Relaxed structures from a DFT study of CH2 adsorbed on Ru(0001), with a quarter layer of O in hcp hollows (2×2)

They can include metastable forms and reference structures, such as a clean host or a free molecule. Learned potentials proposed many of the starting structures, and made any amorphous part.

A slab (CH2O4Ru64), relaxed in rev-vdW-DF2 with the first 32 atoms held:
71
Lattice="10.8452 0 0 -5.4226 9.3922 0 0 0 24.1272" pbc="T T F"
Ru 0 1.565 5.027
Ru 2.711 1.565 5.027
Ru 5.423 1.565 5.027
Ru 8.134 1.565 5.027
Ru -1.356 3.914 5.027
Ru 1.356 3.914 5.027
Ru 4.066 3.914 5.027
Ru 6.779 3.914 5.027
Ru -2.711 6.262 5.027
Ru 0 6.262 5.027
Ru 2.711 6.262 5.027
Ru 5.423 6.262 5.027
Ru -4.066 8.609 5.027
Ru -1.356 8.609 5.027
Ru 1.356 8.609 5.027
Ru 4.066 8.609 5.027
Ru 1.356 0.783 7.164
Ru 4.066 0.783 7.164
Ru 6.779 0.783 7.164
Ru 9.49 0.783 7.164
Ru 0 3.131 7.164
Ru 2.711 3.131 7.164
Ru 5.423 3.131 7.164
Ru 8.134 3.131 7.164
Ru -1.356 5.479 7.164
Ru 1.356 5.479 7.164
Ru 4.066 5.479 7.164
Ru 6.779 5.479 7.164
Ru -2.711 7.827 7.164
Ru 0 7.827 7.164
Ru 2.711 7.827 7.164
Ru 5.423 7.827 7.164
Ru 2.719 1.534 9.314
Ru 8.147 1.538 9.315
Ru 0.006 1.562 9.27
Ru 5.421 1.563 9.262
Ru -1.326 3.916 9.315
Ru 1.337 3.928 9.32
Ru 4.091 3.925 9.313
Ru 6.759 3.925 9.312
Ru 0.006 6.234 9.321
Ru 5.425 6.235 9.312
Ru -2.71 6.265 9.262
Ru 2.716 6.259 9.268
Ru -4.036 8.618 9.314
Ru -1.39 8.629 9.288
Ru 1.382 8.618 9.321
Ru 4.045 8.619 9.32
Ru 2.727 3.113 11.328
Ru 8.137 3.13 11.322
Ru 5.445 7.823 11.328
Ru 1.417 0.748 11.408
Ru 6.881 0.749 11.417
Ru 9.426 0.731 11.422
Ru 0.013 3.213 11.422
Ru 5.428 3.216 11.415
Ru -1.275 5.407 11.417
Ru 1.287 5.437 11.421
Ru 4.153 5.429 11.42
Ru 6.708 5.432 11.415
Ru -0.015 7.836 11.359
Ru 2.713 7.908 11.421
Ru 4.029 0.777 11.501
Ru -2.726 7.863 11.501
O 0.005 1.562 12.566
O 5.528 1.637 12.602
O -2.72 6.134 12.602
O 2.724 6.254 12.557
C -1.402 8.637 12.856
H -0.386 8.049 13.147
H -1.761 8.844 13.877

A slab (CH2O4Ru64), relaxed in vdW-DF2 with the first 32 atoms held:
71
Lattice="11.1785 0 0 -5.5893 9.6809 0 0 0 24.8688" pbc="T T F"
Ru 0 1.613 5.181
Ru 2.795 1.613 5.181
Ru 5.589 1.613 5.181
Ru 8.384 1.613 5.181
Ru -1.398 4.034 5.181
Ru 1.398 4.034 5.181
Ru 4.191 4.034 5.181
Ru 6.987 4.034 5.181
Ru -2.795 6.455 5.181
Ru 0 6.455 5.181
Ru 2.795 6.455 5.181
Ru 5.589 6.455 5.181
Ru -4.191 8.874 5.181
Ru -1.398 8.874 5.181
Ru 1.398 8.874 5.181
Ru 4.191 8.874 5.181
Ru 1.398 0.807 7.384
Ru 4.191 0.807 7.384
Ru 6.987 0.807 7.384
Ru 9.782 0.807 7.384
Ru 0 3.227 7.384
Ru 2.795 3.227 7.384
Ru 5.589 3.227 7.384
Ru 8.384 3.227 7.384
Ru -1.398 5.647 7.384
Ru 1.398 5.647 7.384
Ru 4.191 5.647 7.384
Ru 6.987 5.647 7.384
Ru -2.795 8.068 7.384
Ru 0 8.068 7.384
Ru 2.795 8.068 7.384
Ru 5.589 8.068 7.384
Ru 0.005 1.611 9.547
Ru 5.585 1.614 9.539
Ru -2.797 6.457 9.539
Ru 2.799 6.452 9.545
Ru 2.803 1.579 9.595
Ru 8.397 1.579 9.602
Ru -1.361 4.04 9.602
Ru 4.222 4.047 9.604
Ru 6.962 4.048 9.6
Ru 1.373 4.052 9.608
Ru 0.007 6.424 9.616
Ru 5.593 6.421 9.603
Ru -4.158 8.885 9.595
Ru -1.442 8.9 9.582
Ru 1.427 8.883 9.616
Ru 4.165 8.886 9.608
Ru 2.813 3.205 11.667
Ru 8.388 3.226 11.659
Ru -0.02 8.079 11.692
Ru 5.617 8.063 11.667
Ru 9.703 0.745 11.776
Ru 1.47 0.766 11.754
Ru 7.105 0.764 11.77
Ru 0.014 3.326 11.776
Ru 5.596 3.327 11.771
Ru -1.301 5.567 11.77
Ru 1.316 5.597 11.776
Ru 4.293 5.589 11.777
Ru 6.904 5.592 11.771
Ru 2.797 8.163 11.776
Ru 4.135 0.788 11.872
Ru -2.807 8.127 11.872
O 0.006 1.61 12.905
O 5.705 1.685 12.945
O -2.798 6.317 12.945
O 2.805 6.448 12.9
C -1.536 8.955 13.312
H -0.58 8.402 13.615
H -1.992 9.218 14.269

A slab (CH2O4Ru64), relaxed in RPBE with the first 32 atoms held:
71
Lattice="10.939 0 0 -5.4695 9.4735 0 0 0 24.336" pbc="T T F"
Ru 0 1.579 5.07
Ru 2.735 1.579 5.07
Ru 5.47 1.579 5.07
Ru 8.204 1.579 5.07
Ru -1.368 3.947 5.07
Ru 1.368 3.947 5.07
Ru 4.102 3.947 5.07
Ru 6.837 3.947 5.07
Ru -2.735 6.316 5.07
Ru 0 6.316 5.07
Ru 2.735 6.316 5.07
Ru 5.469 6.316 5.07
Ru -4.102 8.684 5.07
Ru -1.368 8.684 5.07
Ru 1.368 8.684 5.07
Ru 4.102 8.684 5.07
Ru 1.368 0.79 7.226
Ru 4.102 0.79 7.226
Ru 6.837 0.79 7.226
Ru 9.572 0.79 7.226
Ru 0 3.158 7.226
Ru 2.735 3.158 7.226
Ru 5.469 3.158 7.226
Ru 8.204 3.158 7.226
Ru -1.368 5.526 7.226
Ru 1.368 5.526 7.226
Ru 4.102 5.526 7.226
Ru 6.837 5.526 7.226
Ru -2.735 7.895 7.226
Ru 0 7.895 7.226
Ru 2.735 7.895 7.226
Ru 5.47 7.895 7.226
Ru 0.006 1.576 9.346
Ru 5.467 1.577 9.337
Ru -2.734 6.319 9.337
Ru 2.739 6.314 9.344
Ru 2.743 1.545 9.397
Ru 8.218 1.549 9.398
Ru -1.335 3.951 9.398
Ru 1.346 3.964 9.403
Ru 4.128 3.96 9.395
Ru 6.815 3.961 9.394
Ru 0.006 6.287 9.405
Ru 5.472 6.287 9.394
Ru -4.069 8.694 9.397
Ru -1.406 8.706 9.37
Ru 1.395 8.694 9.405
Ru 4.077 8.695 9.403
Ru 2.75 3.139 11.419
Ru 8.207 3.157 11.412
Ru 5.493 7.89 11.419
Ru 9.506 0.736 11.519
Ru 1.427 0.756 11.505
Ru 6.941 0.757 11.515
Ru 0.013 3.242 11.519
Ru 5.475 3.245 11.512
Ru -1.287 5.452 11.515
Ru 1.296 5.484 11.52
Ru 4.189 5.476 11.517
Ru 6.765 5.478 11.512
Ru -0.02 7.907 11.453
Ru 2.736 7.978 11.52
Ru 4.064 0.78 11.606
Ru -2.745 7.933 11.606
O 0.004 1.576 12.675
O 5.58 1.659 12.711
O -2.748 6.18 12.711
O 2.748 6.308 12.665
C -1.421 8.716 12.966
H -0.409 8.13 13.248
H -1.775 8.92 13.989
